Relaxed surfaces of Pt5TiSi (I4/mmm)

Miller indices refer to the conventional cell with roughly a = 3.9 Å, c = 27.4 Å. A slab's termination, or an adsorbate's site, needn't be the most stable one. Unless it was free, the lattice is the bulk crystal's, which may come from another functional.

A (001) slab (20 Pt, 4 Si and 4 Ti atoms), relaxed in r2SCAN with the first 12 atoms held:
28
Lattice="5.5782 0 0 0 5.5782 0 0 0 28.3951" pbc="T T F"
Pt 1.395 1.395 11.754
Pt 4.184 1.395 11.754
Pt 1.395 4.184 11.754
Pt 4.184 4.184 11.754
Ti 0 0 13.664
Ti 2.789 2.789 13.664
Pt 2.789 0 13.761
Pt 0 2.789 13.761
Pt 1.395 1.395 15.672
Pt 4.184 1.395 15.672
Pt 1.395 4.184 15.672
Pt 4.184 4.184 15.672
Si 0 0 7.629
Pt 1.422 1.422 8.822
Pt 4.156 1.422 8.822
Pt 1.422 4.156 8.822
Pt 4.156 4.156 8.822
Si 2.789 0 10.242
Si 0 2.789 10.242
Pt 2.789 0 17.594
Pt 0 2.789 17.586
Ti 0 0 17.739
Ti 2.789 2.789 17.74
Pt 1.429 1.36 19.554
Pt 4.149 1.36 19.554
Pt 1.429 4.218 19.554
Pt 4.149 4.218 19.554
Si 0 2.789 20.759

A (001) slab (10 Pt, 2 Si and 2 Ti atoms), relaxed in r2SCAN with the first 6 atoms held:
14
Lattice="3.9444 0 0 0 3.9444 0 0 0 26.9207" pbc="T T F"
Ti 1.972 1.972 12.189
Pt 0 0 12.286
Pt 1.972 0 14.198
Pt 0 1.972 14.198
Pt 0 0 16.109
Ti 1.972 1.972 16.206
Pt 1.972 0 7.422
Pt 0 1.972 7.422
Si 0 0 8.757
Pt 1.972 0 10.325
Pt 0 1.972 10.325
Pt 1.972 0 18.127
Pt 0 1.972 18.127
Si 0 0 19.482

A (118) slab (50 Pt, 10 Si and 10 Ti atoms), relaxed in r2SCAN:
70
Lattice="5.5782 0 0 2.7891 17.6641 0 0 0 23.9741" pbc="T T F"
Pt 1.416 1.554 7.345
Pt 4.162 1.554 7.345
Si 2.789 17.144 7.451
Pt 2.789 3.854 7.566
Ti 5.578 3.805 7.672
Si 2.789 13.057 7.747
Pt 4.145 15.112 7.662
Pt 7.012 15.112 7.662
Pt 1.36 6.279 7.762
Pt 4.218 6.279 7.762
Pt 5.578 8.594 7.83
Pt 4.158 11.002 8.025
Pt 6.998 11.002 8.025
Ti 2.789 8.648 8.069
Ti 2.789 2.068 9.534
Pt 4.187 17.372 9.462
Pt 6.969 17.372 9.462
Si 5.578 15.339 9.56
Pt 5.578 2.101 9.712
Pt 4.194 13.272 9.775
Pt 6.962 13.272 9.775
Pt 1.399 4.474 9.886
Pt 4.179 4.474 9.886
Ti 5.578 6.9 9.902
Si 5.578 11.245 9.946
Pt 2.789 6.827 10.071
Pt 4.188 9.243 10.248
Pt 6.968 9.243 10.248
Pt 4.185 15.56 11.56
Pt 6.972 15.56 11.56
Ti 5.578 0.252 11.726
Pt 2.789 0.315 11.817
Si 2.789 13.554 11.751
Pt 1.395 2.691 11.987
Pt 4.184 2.691 11.987
Pt 4.188 11.523 11.987
Pt 6.968 11.523 11.987
Ti 2.789 5.13 12.248
Pt 5.578 5.067 12.157
Si 2.789 9.492 12.223
Pt 1.393 7.486 12.414
Pt 4.185 7.486 12.414
Pt 4.188 13.803 13.726
Pt 6.968 13.803 13.726
Pt 2.789 16.219 13.903
Si 5.578 11.801 14.028
Pt 1.39 0.908 14.089
Pt 4.188 0.908 14.089
Ti 5.578 16.146 14.072
Pt 4.194 9.774 14.199
Pt 6.962 9.774 14.199
Pt 2.789 3.28 14.262
Ti 5.578 3.314 14.44
Si 5.578 7.707 14.414
Pt 1.391 5.674 14.512
Pt 4.187 5.674 14.512
Pt 4.158 12.044 15.949
Pt 6.998 12.044 15.949
Ti 2.789 14.397 15.905
Pt 5.578 14.452 16.144
Si 2.789 9.989 16.227
Pt 4.218 16.767 16.212
Pt 6.938 16.767 16.212
Ti 2.789 1.577 16.302
Pt 1.434 7.934 16.312
Pt 4.145 7.934 16.312
Pt 5.578 1.528 16.408
Si 2.789 5.902 16.523
Pt 1.373 3.828 16.629
Pt 4.205 3.828 16.629

A (116) slab (50 Pt, 10 Si and 10 Ti atoms), relaxed in r2SCAN:
70
Lattice="5.5782 0 0 0 16.0489 0 0 0 26.6002" pbc="T T F"
Si 2.849 4.512 7.852
Pt 3.138 6.903 8.116
Pt 1.435 2.63 8.266
Pt 4.201 2.604 8.263
Pt 0.016 0.178 8.374
Ti 2.811 0.27 8.596
Pt 1.38 13.944 8.609
Pt 4.24 13.916 8.61
Pt 1.464 9.12 8.814
Pt 4.192 9.311 8.829
Pt 2.747 11.535 8.771
Ti 0.056 11.524 8.856
Si 5.456 7.24 9.088
Pt 1.355 5.29 9.594
Pt 4.213 5.124 9.772
Si 0.045 3.173 10.126
Pt 1.405 1.18 10.662
Pt 4.213 1.177 10.663
Ti 0.01 14.861 10.654
Pt 2.805 14.795 10.808
Ti 2.778 10.01 10.958
Pt 4.192 12.438 10.978
Pt 1.407 12.454 10.994
Pt 0.025 10.071 11.092
Pt 1.366 7.622 11.199
Pt 4.187 7.639 11.193
Si 2.761 5.677 11.631
Pt 1.411 3.682 12.077
Pt 4.19 3.658 12.102
Si 2.798 1.666 12.573
Pt 1.412 15.756 13.03
Pt 4.198 15.753 13.035
Pt 0.012 13.322 13.18
Ti 2.802 13.409 13.235
Pt 1.395 10.959 13.3
Pt 4.184 10.959 13.3
Ti 5.565 8.51 13.365
Pt 2.778 8.597 13.42
Pt 1.377 6.163 13.57
Pt 4.169 6.166 13.565
Si 5.57 4.204 14.027
Pt 1.378 2.188 14.523
Pt 4.178 2.212 14.499
Si 0.028 0.193 14.969
Pt 1.423 14.297 15.401
Pt 4.18 14.28 15.407
Pt 2.764 11.848 15.508
Pt 1.382 9.465 15.606
Pt 4.175 9.481 15.622
Ti 0.011 11.909 15.642
Pt 5.562 7.124 15.792
Pt 1.384 4.69 15.938
Pt 4.154 4.693 15.938
Ti 2.78 7.058 15.947
Si 2.745 2.697 16.475
Pt 4.154 0.746 16.828
Pt 1.434 0.58 17.006
Si 2.911 14.679 17.513
Ti 2.733 10.395 17.744
Pt 0.042 10.384 17.83
Pt 4.176 12.608 17.772
Pt 1.325 12.799 17.786
Ti 5.556 5.6 18.004
Pt 1.41 7.975 17.991
Pt 4.127 8.003 17.99
Pt 2.773 5.692 18.226
Pt 1.354 3.24 18.334
Pt 4.166 3.266 18.337
Pt 5.229 15.016 18.485
Si 5.518 1.358 18.748

A (114) slab (40 Pt, 8 Si and 8 Ti atoms), relaxed in r2SCAN:
56
Lattice="5.5782 0 0 2.7891 14.7876 0 0 0 24.6592" pbc="T T F"
Pt 1.353 4.066 7.528
Pt 4.225 4.066 7.528
Si 2.789 8.591 7.816
Pt 2.789 1.771 7.98
Ti 5.578 1.919 8.208
Pt 1.365 6.829 8.326
Pt 4.213 6.829 8.326
Pt 4.22 14.342 8.549
Pt 6.937 14.342 8.549
Pt 2.789 12.024 9.023
Ti 5.578 12.049 9.136
Si 2.789 5.028 9.153
Pt 4.196 9.682 9.353
Pt 6.961 9.682 9.353
Pt 1.408 3.12 10.11
Pt 4.17 3.12 10.11
Si 5.578 7.739 10.116
Ti 2.789 0.795 10.436
Pt 5.578 0.761 10.632
Pt 1.38 5.817 11.003
Pt 4.199 5.817 11.003
Pt 4.184 13.246 11.092
Pt 6.973 13.246 11.092
Ti 2.789 10.837 11.364
Pt 5.578 10.905 11.501
Si 5.578 3.918 11.882
Pt 4.189 8.53 11.974
Pt 6.967 8.53 11.974
Pt 1.4 2.049 12.685
Pt 4.178 2.049 12.685
Si 2.789 6.661 12.777
Pt 5.578 14.461 13.158
Ti 2.789 14.529 13.295
Pt 4.184 12.121 13.567
Pt 6.973 12.121 13.567
Pt 1.41 4.762 13.656
Pt 4.169 4.762 13.656
Pt 2.789 9.818 14.027
Ti 5.578 9.784 14.223
Si 2.789 2.84 14.543
Pt 4.198 7.46 14.549
Pt 6.959 7.46 14.549
Pt 1.406 0.897 15.306
Pt 4.172 0.897 15.306
Si 5.578 5.551 15.506
Ti 5.578 13.318 15.523
Pt 2.789 13.343 15.636
Pt 4.22 11.024 16.11
Pt 6.937 11.024 16.11
Pt 1.424 3.75 16.333
Pt 4.155 3.75 16.333
Ti 2.789 8.66 16.451
Pt 5.578 8.808 16.68
Si 5.578 1.988 16.844
Pt 1.436 6.513 17.131
Pt 4.142 6.513 17.131
